Relaxed structures from a DFT study of an O vacancy in a stack of monoclinic HfO2(010) between TiN(001) electrodes with 7.5 more O per nm²

They can include metastable forms and reference structures, such as a clean host or a free molecule. Learned potentials proposed many of the starting structures, and made any amorphous part.

A periodic cell (Hf56N60O127Ti60), relaxed in r2SCAN:
303
Lattice="10.59 0 0 3.6134 10.0883 0 0.1705 -0.6816 30.7804" pbc="T T T"
Ti 1.594 4.261 0.036
Ti 3.917 5.986 0.043
Ti 12.786 8.504 0.039
Ti 3.329 1.738 0.166
N 10.12 4.843 0.223
N 5.98 5.499 0.243
N 8.322 7.249 0.162
N 9.614 0.39 0.341
N 1.249 2.182 0.324
N 7.61 3.106 0.337
N 3.623 3.871 0.305
N 12.462 6.393 0.265
N 4.291 7.997 0.341
N 10.738 8.914 0.261
N 5.336 1.449 0.363
N 6.615 9.719 0.354
Ti 8.352 7.248 2.109
Ti 7.73 3.034 2.233
Ti 10.062 4.737 2.165
Ti 9.488 0.524 2.29
N 7.428 0.933 2.268
Ti 1.215 2.192 2.308
N 12.134 4.296 2.277
N 8.048 5.16 2.296
Ti 6.013 5.557 2.276
N 3.932 5.967 2.314
Ti 12.44 6.4 2.305
N 12.778 8.488 2.326
Ti 10.687 8.919 2.264
Ti 6.635 9.699 2.34
N 0.958 0.074 2.371
Ti 5.379 1.352 2.351
N 3.298 1.77 2.36
N 9.774 2.63 2.401
N 5.669 3.467 2.4
Ti 3.64 3.881 2.362
N 10.387 6.825 2.373
N 6.326 7.627 2.383
Ti 4.278 8.054 2.367
N 8.673 9.317 2.371
Ti 12.135 4.309 4.433
Ti 12.764 8.493 4.447
Ti 0.935 0.099 4.487
N 9.481 0.517 4.461
Ti 7.432 0.941 4.5
N 5.369 1.346 4.473
Ti 3.309 1.777 4.482
N 1.247 2.201 4.474
Ti 9.785 2.644 4.469
N 7.737 3.05 4.479
Ti 5.688 3.465 4.495
N 3.619 3.871 4.493
N 10.092 4.725 4.471
Ti 8.052 5.132 4.471
N 5.997 5.545 4.471
Ti 3.928 5.965 4.485
N 12.452 6.404 4.467
Ti 10.4 6.807 4.456
N 8.363 7.222 4.488
Ti 6.327 7.628 4.51
N 4.247 8.078 4.473
N 10.727 8.909 4.454
Ti 8.689 9.297 4.499
N 6.62 9.746 4.47
N 12.142 4.324 6.543
N 12.776 8.521 6.547
N 0.943 0.104 6.594
Ti 9.476 0.53 6.613
N 7.438 0.935 6.64
Ti 5.397 1.347 6.564
N 3.321 1.76 6.602
N 9.8 2.645 6.645
N 5.679 3.445 6.629
N 8.052 5.139 6.566
Ti 6.001 5.538 6.64
N 10.403 6.81 6.624
N 6.306 7.64 6.647
Ti 4.202 8.074 6.57
Ti 10.752 8.897 6.614
N 8.681 9.306 6.616
Ti 6.623 9.724 6.552
Ti 1.238 2.276 6.676
Ti 7.762 3.059 6.657
Ti 3.583 3.893 6.662
Ti 10.116 4.727 6.708
N 3.923 5.975 6.668
Ti 12.438 6.398 6.688
Ti 8.381 7.177 6.692
N 5.415 1.291 8.649
N 1.327 2.217 8.621
N 12.486 6.625 8.643
N 10.725 8.927 8.629
N 6.631 9.71 8.598
N 9.472 0.493 8.657
N 7.728 3.048 8.662
N 3.633 3.834 8.697
N 10.001 4.748 8.738
N 5.983 5.55 8.681
N 8.316 7.2 8.707
N 4.223 8.11 8.655
Ti 0.883 0.129 8.799
Ti 7.481 0.907 8.85
Ti 3.383 1.581 8.854
Ti 5.677 3.341 8.944
Ti 3.964 6.084 8.851
Ti 6.28 7.752 8.897
Ti 8.708 9.291 8.93
Ti 9.843 2.9 9.228
Ti 10.515 6.734 9.338
Ti 12.744 8.517 9.294
Ti 7.917 5.195 9.476
Ti 1.981 3.926 9.94
O 0.927 0.353 10.536
O 3.371 1.357 10.621
O 5.632 3.224 10.717
O 8.732 9.131 10.738
O 7.668 0.715 10.782
O 11.082 3.09 10.806
O 11.767 5.491 10.752
O 3.922 6.071 10.791
O 11.31 7.861 10.776
O 6.161 7.982 10.831
O 8.738 3.46 10.887
O 9.215 6.188 10.878
O 13.583 8.49 11.035
O 6.887 5.415 11.052
O 3.046 3.782 11.358
Hf 4.991 4.711 11.906
Hf 10.208 4.682 11.908
Hf 4.8 9.113 11.93
Hf 10.303 9.276 11.93
Hf 12.831 6.858 12.101
Hf 7.49 6.979 12.204
Hf 8.23 2.028 12.342
Hf 2.995 1.982 12.445
O 1.461 0.749 13.046
O 6.708 0.824 13.108
O 6.009 5.922 13.236
O 11.304 5.864 13.189
O 8.974 8.256 13.28
O 4.473 3.283 13.402
O 9.727 3.261 13.371
O 3.644 8.21 13.42
O 11.618 8.339 13.353
O 6.313 8.37 13.412
O 7.125 3.257 13.488
O 3.393 5.696 13.457
O 8.685 5.701 13.454
O 9.352 0.787 13.55
O 1.799 3.21 13.593
O 4.086 0.812 13.684
Hf 10.985 1.919 14.413
Hf 10.191 6.977 14.448
Hf 5.703 1.963 14.464
Hf 4.886 6.976 14.532
Hf 12.851 9.232 14.842
Hf 3.059 4.183 14.903
Hf 8.369 4.19 14.895
Hf 7.559 9.253 14.878
O 0.335 0.203 15.558
O 5.64 0.218 15.595
O 10.03 5.29 15.626
O 4.722 5.289 15.665
O 11.418 7.879 15.908
O 1.62 2.801 16.023
O 4.282 2.814 15.997
O 6.932 2.831 15.987
O 9.577 2.805 15.969
O 8.76 7.846 15.962
O 3.457 7.858 16.017
O 6.118 7.88 15.959
O 2.992 0.235 16.326
O 8.298 0.239 16.302
O 7.396 5.317 16.276
O 12.685 5.312 16.278
Hf 11.01 4.205 17.035
Hf 4.889 9.266 17.043
Hf 10.202 9.256 17.025
Hf 5.723 4.214 17.057
Hf 3.017 1.949 17.48
Hf 8.325 1.938 17.473
Hf 7.498 6.995 17.475
Hf 12.785 6.987 17.484
O 1.307 0.883 18.166
O 6.614 0.881 18.158
O 5.803 5.926 18.195
O 11.084 5.925 18.182
O 4.46 3.335 18.521
O 9.75 3.327 18.504
O 3.634 8.379 18.536
O 8.929 8.377 18.505
O 1.811 3.341 18.614
O 7.111 3.336 18.601
O 6.284 8.384 18.585
O 11.581 8.381 18.58
O 9.253 0.881 18.949
O 3.146 5.922 18.925
O 8.438 5.924 18.924
O 3.959 0.888 18.954
Hf 5.684 1.945 19.631
Hf 10.973 1.95 19.636
Hf 4.857 6.998 19.634
Hf 10.149 6.997 19.628
Hf 3.093 4.209 20.071
Hf 8.383 4.212 20.067
Hf 7.558 9.254 20.062
Hf 12.854 9.251 20.071
O 5.672 0.224 20.747
O 0.376 0.224 20.75
O 4.801 5.29 20.783
O 10.098 5.284 20.771
O 1.662 2.818 21.121
O 6.952 2.825 21.118
O 6.131 7.863 21.103
O 11.427 7.862 21.105
O 4.311 2.823 21.169
O 9.601 2.819 21.157
O 3.489 7.876 21.208
O 8.782 7.874 21.18
O 3.024 0.221 21.543
O 8.315 0.225 21.543
O 7.446 5.286 21.515
O 12.746 5.282 21.517
Hf 5.749 4.22 22.217
Hf 11.04 4.21 22.206
Hf 4.919 9.257 22.235
Hf 10.212 9.261 22.233
Hf 3.049 1.937 22.652
Hf 8.336 1.937 22.66
Hf 7.525 7.01 22.657
Hf 12.821 6.993 22.667
O 1.323 0.88 23.364
O 6.612 0.881 23.38
O 11.167 5.875 23.432
O 5.87 5.89 23.457
O 4.48 3.345 23.677
O 9.769 3.342 23.658
O 6.321 8.396 23.718
O 8.962 8.395 23.723
O 11.611 8.38 23.738
O 1.819 3.317 23.753
O 7.106 3.318 23.758
O 3.669 8.396 23.767
O 8.557 5.918 24.015
O 3.971 0.912 24.144
O 9.251 0.89 24.133
O 3.249 5.922 24.051
Hf 10.965 1.959 24.819
Hf 4.903 7.029 24.832
Hf 10.2 7.003 24.803
Hf 5.673 1.968 24.852
Hf 3.05 4.216 25.161
Hf 8.325 4.254 25.161
Hf 7.532 9.291 25.293
Hf 12.847 9.264 25.302
O 10.827 0.331 26.038
O 5.554 0.315 26.103
O 9.54 2.95 26.218
O 11.485 7.887 26.231
O 6.132 7.999 26.199
O 1.623 2.797 26.326
O 6.898 2.875 26.326
O 4.299 3.004 26.273
O 4.5 5.547 26.286
O 9.826 5.491 26.258
O 8.822 7.934 26.293
O 7.207 5.346 26.408
O 12.471 5.255 26.397
O 3.538 7.965 26.443
O 8.146 0.284 26.69
O 2.881 0.37 26.673
Hf 10.251 9.12 27.326
Hf 4.98 9.28 27.344
Hf 10.989 4.166 27.518
Hf 5.713 4.421 27.591
Hf 8.313 2.075 27.672
Hf 2.821 6.454 27.727
Hf 8.31 6.505 27.743
Hf 3.174 2.113 27.79
O 10.033 2.634 28.606
O 11.678 5.702 28.65
O 4.94 2.82 28.708
O 6.607 5.933 28.712
O 9.969 7.495 28.743
O 0.647 0.322 28.938
O 1.939 3.294 28.91
O 7.268 3.413 28.917
O 9.257 5.05 28.859
O 4.062 5.359 28.896
O 7.693 8.137 28.905
O 13.027 7.928 29.04
O 5.272 8.199 29.045
O 6.331 -0.152 29.115
O 3.34 0.762 29.204
O 8.546 0.799 29.237
Ti 10.258 1.412 30.031
Ti 10.597 6.14 30.144
Ti 8.899 8.615 30.221
Ti 6.447 7.083 30.252
Ti 8.233 4.349 30.434
Ti 5.791 2.846 30.456
Ti 4.845 9.3 30.557
Ti 7.492 0.302 30.694

A periodic cell (Hf56N60O127Ti60, net moment 1 μB), relaxed in r2SCAN:
303
Lattice="10.59 0 0 3.6134 10.0883 0 0.1705 -0.6816 30.7804" pbc="T T T"
Ti 1.585 4.238 0.041
Ti 12.765 8.484 0.047
Ti 3.898 5.968 0.056
Ti 3.299 1.719 0.17
N 10.099 4.829 0.221
N 8.302 7.23 0.164
N 9.586 0.375 0.343
N 1.231 2.162 0.324
N 7.591 3.09 0.338
N 3.599 3.851 0.303
N 5.962 5.474 0.251
N 12.444 6.373 0.268
N 4.27 7.977 0.345
N 10.716 8.884 0.26
N 5.315 1.425 0.36
N 6.591 9.701 0.353
Ti 10.033 4.717 2.145
Ti 8.328 7.221 2.106
Ti 7.703 3.011 2.245
Ti 9.464 0.493 2.302
N 7.402 0.909 2.262
Ti 5.356 1.33 2.338
Ti 1.185 2.175 2.323
N 12.105 4.277 2.279
N 8.028 5.14 2.308
Ti 5.991 5.534 2.287
N 3.912 5.945 2.314
Ti 12.418 6.373 2.32
N 12.754 8.464 2.33
Ti 10.667 8.9 2.263
Ti 6.608 9.678 2.335
N 0.936 0.045 2.366
N 3.276 1.742 2.355
N 9.748 2.609 2.395
N 5.648 3.44 2.397
Ti 3.624 3.855 2.373
N 10.361 6.798 2.385
N 6.305 7.607 2.391
Ti 4.258 8.034 2.369
N 8.649 9.295 2.368
Ti 12.087 4.286 4.437
Ti 0.911 0.066 4.488
N 9.449 0.488 4.461
Ti 7.397 0.905 4.48
N 5.342 1.323 4.488
Ti 3.29 1.745 4.463
N 1.217 2.173 4.462
Ti 9.739 2.624 4.466
N 7.708 3.021 4.491
Ti 5.675 3.436 4.5
N 3.587 3.849 4.472
N 10.064 4.699 4.461
Ti 8.042 5.107 4.492
N 5.983 5.521 4.477
Ti 3.909 5.947 4.484
N 12.423 6.376 4.475
Ti 10.362 6.792 4.464
N 8.341 7.202 4.505
Ti 6.318 7.61 4.524
N 4.227 8.048 4.477
Ti 12.731 8.462 4.454
N 10.698 8.878 4.46
Ti 8.665 9.276 4.487
N 6.598 9.726 4.485
N 0.925 0.07 6.596
Ti 9.441 0.48 6.601
Ti 5.325 1.306 6.649
N 3.265 1.763 6.585
Ti 1.205 2.224 6.609
N 9.756 2.605 6.586
N 5.651 3.425 6.629
Ti 3.563 3.854 6.581
N 12.1 4.291 6.569
N 8.043 5.109 6.59
Ti 5.995 5.523 6.635
N 3.907 5.949 6.646
Ti 4.191 8.049 6.583
N 12.763 8.462 6.552
N 8.658 9.292 6.553
Ti 6.624 9.73 6.618
N 7.389 0.9 6.694
Ti 7.733 2.995 6.681
Ti 12.414 6.363 6.659
N 10.376 6.762 6.665
N 6.297 7.625 6.677
Ti 10.708 8.887 6.699
Ti 10.071 4.682 6.842
Ti 8.373 7.2 6.783
N 9.479 0.407 8.592
N 5.196 1.394 8.621
N 1.219 2.19 8.598
N 3.55 3.907 8.607
N 4.213 8.051 8.644
N 10.846 8.8 8.603
N 6.581 9.745 8.628
N 7.687 3.008 8.69
N 5.971 5.517 8.68
N 12.457 6.436 8.69
Ti 0.902 0.103 8.776
N 10.086 4.674 8.784
Ti 3.917 5.925 8.846
N 8.306 7.186 8.763
Ti 5.631 3.394 8.905
Ti 6.252 7.671 8.868
Ti 7.477 0.827 8.995
Ti 3.195 1.878 9.163
Ti 12.813 8.392 9.248
Ti 10.376 6.877 9.271
Ti 12.163 4.076 9.448
Ti 9.668 2.59 9.486
Ti 7.99 5.072 9.538
Ti 8.325 9.76 9.716
O 6.426 0.291 10.46
O 1.051 0.377 10.54
O 8.612 1.283 10.616
O 2.739 3.012 10.681
O 5.551 3.257 10.688
O 3.74 0.785 10.801
O 10.885 3.068 10.817
O 3.912 5.865 10.832
O 11.324 7.807 10.812
O 6.078 7.935 10.809
O 9.297 6.185 10.856
O 8.61 3.738 10.972
O 11.969 5.279 10.971
O 13.65 8.403 11.025
O 6.871 5.477 11.053
O 8.538 8.652 11.41
Hf 10.276 4.718 11.929
Hf 4.829 9.1 11.921
Hf 5.138 4.74 11.972
Hf 10.33 9.174 12.023
Hf 12.894 6.755 12.068
Hf 7.549 6.991 12.147
Hf 2.995 1.922 12.369
Hf 8.326 2.129 12.386
O 6.817 0.877 13.024
O 1.507 0.736 13.087
O 4.431 3.245 13.284
O 6.067 5.947 13.302
O 11.366 5.882 13.276
O 9.744 3.335 13.424
O 3.464 5.675 13.444
O 6.438 8.386 13.425
O 1.843 3.214 13.518
O 7.088 3.365 13.485
O 8.73 5.862 13.507
O 3.698 8.232 13.461
O 11.607 8.37 13.459
O 9.406 0.835 13.61
O 4.156 0.783 13.661
Hf 11.028 1.938 14.421
Hf 5.727 1.97 14.403
Hf 10.275 6.959 14.549
Hf 4.933 6.997 14.556
Hf 3.067 4.191 14.884
Hf 8.364 4.239 14.913
Hf 7.54 9.323 14.945
Hf 12.901 9.259 14.871
O 0.378 0.24 15.594
O 5.687 0.247 15.573
O 4.72 5.3 15.671
O 10.023 5.31 15.696
O 8.77 7.889 15.93
O 1.646 2.827 16.003
O 4.301 2.824 15.955
O 9.592 2.839 15.984
O 6.953 2.854 15.97
O 3.482 7.883 16.05
O 6.123 7.921 15.991
O 11.454 7.896 15.989
O 8.327 0.26 16.322
O 12.694 5.329 16.265
O 7.389 5.357 16.276
O 3.006 0.274 16.362
Hf 10.227 9.29 17.039
Hf 5.737 4.226 17.051
Hf 11.034 4.208 17.063
Hf 4.891 9.284 17.086
Hf 3.04 1.991 17.496
Hf 8.346 1.964 17.479
Hf 7.51 7.019 17.488
Hf 12.804 6.998 17.504
O 1.331 0.916 18.185
O 6.628 0.909 18.159
O 5.819 5.945 18.2
O 11.112 5.93 18.206
O 9.768 3.341 18.523
O 4.474 3.351 18.508
O 8.945 8.392 18.493
O 1.83 3.365 18.617
O 7.126 3.359 18.599
O 3.648 8.393 18.562
O 6.298 8.404 18.601
O 11.594 8.396 18.605
O 3.169 5.93 18.936
O 8.454 5.94 18.924
O 3.974 0.909 18.957
O 9.265 0.895 18.958
Hf 5.699 1.964 19.641
Hf 10.162 7.012 19.639
Hf 10.981 1.96 19.657
Hf 4.873 7.006 19.652
Hf 3.103 4.228 20.09
Hf 8.393 4.229 20.078
Hf 7.57 9.276 20.076
Hf 12.862 9.266 20.091
O 5.688 0.238 20.748
O 0.383 0.237 20.766
O 4.812 5.299 20.794
O 10.105 5.299 20.782
O 1.671 2.833 21.127
O 6.963 2.84 21.12
O 6.142 7.876 21.113
O 11.435 7.872 21.12
O 4.321 2.834 21.17
O 9.608 2.834 21.168
O 3.499 7.886 21.22
O 8.789 7.89 21.18
O 3.031 0.235 21.547
O 7.452 5.301 21.518
O 12.753 5.295 21.524
O 8.321 0.238 21.553
Hf 5.76 4.227 22.232
Hf 11.046 4.22 22.221
Hf 10.22 9.27 22.246
Hf 4.927 9.263 22.252
Hf 3.056 1.948 22.664
Hf 8.344 1.948 22.674
Hf 7.533 7.022 22.667
Hf 12.828 7.005 22.683
O 1.333 0.888 23.372
O 6.617 0.891 23.387
O 11.173 5.885 23.44
O 5.876 5.9 23.463
O 9.774 3.349 23.666
O 4.485 3.35 23.681
O 6.326 8.404 23.725
O 8.968 8.398 23.726
O 11.615 8.39 23.747
O 1.824 3.326 23.757
O 7.111 3.327 23.761
O 3.675 8.401 23.776
O 8.56 5.922 24.019
O 3.976 0.916 24.147
O 9.256 0.893 24.138
O 3.253 5.926 24.058
Hf 10.967 1.963 24.831
Hf 4.906 7.031 24.847
Hf 10.201 7.005 24.815
Hf 5.674 1.972 24.863
Hf 3.051 4.222 25.174
Hf 8.325 4.261 25.175
Hf 7.532 9.297 25.305
Hf 12.85 9.267 25.315
O 10.827 0.333 26.046
O 5.554 0.317 26.109
O 9.539 2.95 26.222
O 11.487 7.884 26.239
O 6.134 8 26.208
O 1.624 2.8 26.329
O 6.9 2.876 26.328
O 4.298 3.003 26.276
O 4.499 5.546 26.29
O 9.822 5.491 26.259
O 8.82 7.936 26.297
O 7.198 5.348 26.413
O 12.467 5.257 26.404
O 3.54 7.967 26.452
O 8.142 0.283 26.689
O 2.877 0.373 26.671
Hf 10.25 9.116 27.334
Hf 4.981 9.283 27.359
Hf 10.983 4.16 27.53
Hf 5.705 4.418 27.605
Hf 8.31 2.07 27.679
Hf 2.816 6.454 27.738
Hf 3.17 2.111 27.799
Hf 8.3 6.506 27.752
O 10.028 2.622 28.611
O 4.93 2.81 28.713
O 11.668 5.699 28.654
O 6.602 5.921 28.725
O 9.955 7.488 28.744
O 0.62 0.306 28.947
O 1.927 3.29 28.912
O 7.257 3.402 28.916
O 9.246 5.04 28.855
O 4.053 5.347 28.898
O 7.677 8.132 28.909
O 13.01 7.922 29.047
O 5.251 8.183 29.048
O 6.318 -0.161 29.119
O 3.314 0.75 29.201
O 8.529 0.788 29.235
Ti 10.234 1.403 30.048
Ti 10.583 6.126 30.149
Ti 8.89 8.607 30.227
Ti 6.426 7.084 30.258
Ti 8.201 4.338 30.43
Ti 5.77 2.823 30.468
Ti 4.812 9.29 30.563
Ti 7.484 0.291 30.701

A periodic cell (Hf56N60O127Ti60, net moment 1 μB), relaxed in HSE06:
303
Lattice="10.59 0 0 3.6134 10.0883 0 0.1705 -0.6816 30.7804" pbc="T T T"
Ti 1.63 4.25 0.07
Ti 3.912 5.939 0.093
Ti 12.743 8.456 0.081
Ti 3.288 1.738 0.201
N 8.295 7.259 0.189
N 1.226 2.148 0.349
N 3.592 3.845 0.323
N 10.095 4.871 0.251
N 5.98 5.499 0.262
N 12.437 6.379 0.294
N 10.724 8.857 0.292
N 9.608 0.351 0.368
N 5.306 1.418 0.385
N 7.554 3.105 0.372
N 4.28 7.979 0.377
N 6.564 9.695 0.384
Ti 10.005 4.729 2.118
Ti 8.332 7.235 2.113
N 7.4 0.909 2.247
Ti 9.469 0.491 2.282
Ti 5.351 1.304 2.336
Ti 1.172 2.193 2.348
Ti 7.676 2.985 2.295
N 12.096 4.279 2.281
N 8.028 5.151 2.325
Ti 5.992 5.574 2.335
N 3.913 5.938 2.313
N 12.757 8.459 2.349
Ti 10.676 8.924 2.292
N 0.933 0.042 2.388
N 3.272 1.748 2.37
N 9.751 2.604 2.405
N 5.637 3.439 2.406
Ti 3.662 3.859 2.419
Ti 12.423 6.345 2.354
N 10.356 6.785 2.417
N 6.307 7.606 2.4
Ti 4.24 8.02 2.395
N 8.643 9.299 2.392
Ti 6.6 9.655 2.365
Ti 12.063 4.263 4.431
Ti 0.9 0.084 4.486
N 9.445 0.482 4.459
Ti 7.396 0.902 4.483
N 5.343 1.323 4.489
Ti 3.302 1.722 4.468
N 1.215 2.163 4.461
Ti 9.721 2.633 4.457
N 7.708 3.031 4.487
Ti 5.685 3.428 4.497
N 3.579 3.841 4.469
N 10.065 4.692 4.461
Ti 8.045 5.104 4.491
N 5.987 5.511 4.473
Ti 3.905 5.946 4.484
N 12.418 6.379 4.474
Ti 10.36 6.79 4.462
N 8.336 7.204 4.502
Ti 6.34 7.626 4.531
N 4.232 8.051 4.478
Ti 12.718 8.464 4.454
N 10.696 8.863 4.461
Ti 8.674 9.264 4.495
N 6.598 9.732 4.484
Ti 3.583 3.862 6.547
Ti 4.149 8.039 6.538
N 12.77 8.457 6.537
N 8.653 9.289 6.544
N 0.927 0.06 6.583
Ti 9.446 0.499 6.593
N 3.264 1.761 6.562
Ti 1.204 2.245 6.578
N 9.761 2.595 6.559
Ti 7.717 2.967 6.649
N 5.645 3.424 6.61
N 12.094 4.289 6.561
N 8.044 5.116 6.554
Ti 5.985 5.548 6.598
N 3.903 5.952 6.645
Ti 12.41 6.319 6.607
N 10.372 6.746 6.646
Ti 10.728 8.907 6.647
Ti 6.632 9.705 6.592
N 7.387 0.893 6.71
Ti 5.318 1.302 6.674
N 6.302 7.619 6.672
Ti 10.063 4.663 6.835
Ti 8.4 7.18 6.82
N 9.482 0.405 8.569
N 5.162 1.419 8.597
N 1.239 2.195 8.567
N 3.537 3.902 8.574
N 4.223 8.051 8.62
N 10.881 8.772 8.567
N 6.588 9.755 8.607
Ti 0.907 0.089 8.742
N 7.679 3.031 8.657
N 5.971 5.507 8.653
N 12.436 6.413 8.674
N 8.29 7.11 8.721
N 10.086 4.643 8.756
Ti 3.899 5.935 8.8
Ti 6.202 7.662 8.838
Ti 7.511 0.773 8.943
Ti 5.647 3.42 8.871
Ti 3.163 1.928 9.114
Ti 10.471 6.903 9.228
Ti 12.862 8.386 9.196
Ti 12.146 4.099 9.412
Ti 9.636 2.624 9.486
Ti 7.988 5.129 9.502
Ti 8.273 9.812 9.73
O 6.423 0.256 10.38
O 1.046 0.365 10.496
O 8.591 1.3 10.581
O 2.706 3.018 10.638
O 5.544 3.285 10.641
O 3.728 0.825 10.776
O 10.864 3.081 10.776
O 3.897 5.859 10.801
O 9.301 6.196 10.807
O 11.333 7.808 10.796
O 6.076 7.943 10.783
O 8.607 3.749 10.944
O 11.955 5.272 10.939
O 6.881 5.494 11.016
O 13.659 8.394 10.99
O 8.531 8.673 11.365
Hf 10.257 4.737 11.899
Hf 5.14 4.758 11.93
Hf 4.82 9.109 11.89
Hf 12.899 6.75 12.024
Hf 10.331 9.182 11.98
Hf 7.549 7.009 12.115
Hf 2.979 1.955 12.351
Hf 8.322 2.141 12.358
O 1.487 0.761 13.045
O 6.793 0.897 12.963
O 11.358 5.914 13.233
O 4.434 3.263 13.252
O 6.06 5.973 13.258
O 9.744 3.346 13.401
O 3.464 5.689 13.428
O 3.689 8.243 13.441
O 6.438 8.401 13.406
O 1.847 3.223 13.52
O 7.097 3.361 13.481
O 8.729 5.874 13.486
O 11.574 8.406 13.458
O 9.388 0.855 13.61
O 4.131 0.813 13.659
Hf 11.021 1.945 14.411
Hf 5.724 1.975 14.382
Hf 4.931 7.007 14.533
Hf 10.274 6.969 14.529
Hf 3.076 4.206 14.874
Hf 8.372 4.246 14.899
Hf 7.537 9.336 14.93
Hf 12.898 9.267 14.855
O 5.692 0.25 15.545
O 0.38 0.245 15.576
O 4.732 5.308 15.65
O 10.033 5.313 15.672
O 4.303 2.839 15.944
O 8.77 7.903 15.919
O 1.648 2.839 15.998
O 6.955 2.863 15.961
O 9.592 2.853 15.977
O 3.484 7.896 16.04
O 6.125 7.932 15.975
O 11.455 7.9 15.98
O 8.327 0.26 16.321
O 12.7 5.332 16.263
O 7.396 5.358 16.273
O 3.007 0.276 16.361
Hf 5.741 4.232 17.043
Hf 10.229 9.296 17.03
Hf 11.037 4.217 17.058
Hf 4.893 9.29 17.079
Hf 3.038 1.995 17.491
Hf 8.344 1.966 17.473
Hf 7.509 7.021 17.48
Hf 12.804 7.004 17.498
O 1.332 0.92 18.18
O 6.627 0.913 18.151
O 11.115 5.936 18.2
O 5.822 5.95 18.192
O 4.476 3.348 18.503
O 9.77 3.338 18.519
O 8.946 8.388 18.489
O 1.83 3.362 18.618
O 7.126 3.355 18.599
O 3.65 8.391 18.558
O 6.299 8.402 18.597
O 11.594 8.395 18.602
O 3.17 5.935 18.938
O 8.456 5.944 18.925
O 3.976 0.914 18.959
O 9.266 0.9 18.96
Hf 5.697 1.963 19.642
Hf 10.161 7.011 19.64
Hf 10.98 1.959 19.66
Hf 4.873 7.005 19.652
Hf 3.105 4.233 20.092
Hf 8.396 4.232 20.08
Hf 7.571 9.28 20.077
Hf 12.864 9.27 20.092
O 5.686 0.237 20.749
O 0.381 0.236 20.768
O 4.812 5.297 20.795
O 10.104 5.298 20.784
O 1.671 2.839 21.133
O 6.965 2.844 21.125
O 6.142 7.882 21.114
O 11.435 7.879 21.122
O 4.321 2.841 21.177
O 9.608 2.841 21.177
O 3.498 7.892 21.228
O 8.789 7.897 21.186
O 7.449 5.298 21.525
O 12.751 5.292 21.534
O 3.029 0.234 21.555
O 8.321 0.237 21.563
Hf 5.762 4.226 22.241
Hf 11.047 4.22 22.232
Hf 4.93 9.262 22.261
Hf 10.223 9.271 22.254
Hf 3.055 1.946 22.675
Hf 8.345 1.944 22.686
Hf 7.532 7.016 22.675
Hf 12.825 7.001 22.692
O 1.334 0.888 23.38
O 6.62 0.892 23.393
O 11.17 5.886 23.448
O 5.873 5.9 23.466
O 4.486 3.341 23.694
O 9.778 3.335 23.683
O 6.326 8.396 23.732
O 8.968 8.388 23.735
O 1.825 3.319 23.775
O 7.113 3.323 23.775
O 3.674 8.39 23.79
O 11.615 8.383 23.756
O 8.554 5.918 24.041
O 3.246 5.922 24.079
O 3.977 0.914 24.165
O 9.255 0.892 24.167
Hf 10.195 7.002 24.83
Hf 5.678 1.968 24.88
Hf 10.972 1.953 24.852
Hf 4.9 7.019 24.86
Hf 3.056 4.216 25.198
Hf 8.332 4.253 25.198
Hf 7.537 9.294 25.317
Hf 12.853 9.264 25.336
O 5.567 0.303 26.115
O 10.845 0.312 26.058
O 11.475 7.895 26.242
O 6.13 7.998 26.207
O 1.634 2.791 26.348
O 6.917 2.859 26.341
O 9.553 2.949 26.256
O 4.31 2.997 26.3
O 4.506 5.534 26.306
O 9.826 5.485 26.28
O 8.82 7.93 26.321
O 12.481 5.24 26.448
O 7.212 5.328 26.451
O 3.538 7.952 26.485
O 8.16 0.27 26.742
O 2.892 0.355 26.71
Hf 10.252 9.11 27.36
Hf 4.995 9.257 27.378
Hf 10.994 4.147 27.561
Hf 5.714 4.408 27.637
Hf 8.321 2.068 27.713
Hf 3.181 2.106 27.83
Hf 2.827 6.435 27.783
Hf 8.322 6.489 27.78
O 10.048 2.604 28.646
O 4.932 2.811 28.748
O 11.663 5.69 28.689
O 6.617 5.925 28.751
O 9.958 7.48 28.771
O 1.937 3.287 28.937
O 7.266 3.405 28.926
O 9.248 5.034 28.904
O 4.074 5.341 28.929
O 7.696 8.12 28.949
O 0.632 0.268 28.975
O 13.02 7.894 29.096
O 5.281 8.173 29.088
O 6.34 -0.18 29.159
O 3.319 0.761 29.243
O 8.532 0.819 29.302
Ti 10.284 1.362 30.039
Ti 10.579 6.081 30.174
Ti 8.912 8.58 30.227
Ti 6.438 7.04 30.287
Ti 5.719 2.834 30.523
Ti 8.13 4.303 30.468
Ti 4.84 9.236 30.604
Ti 7.459 0.345 30.744
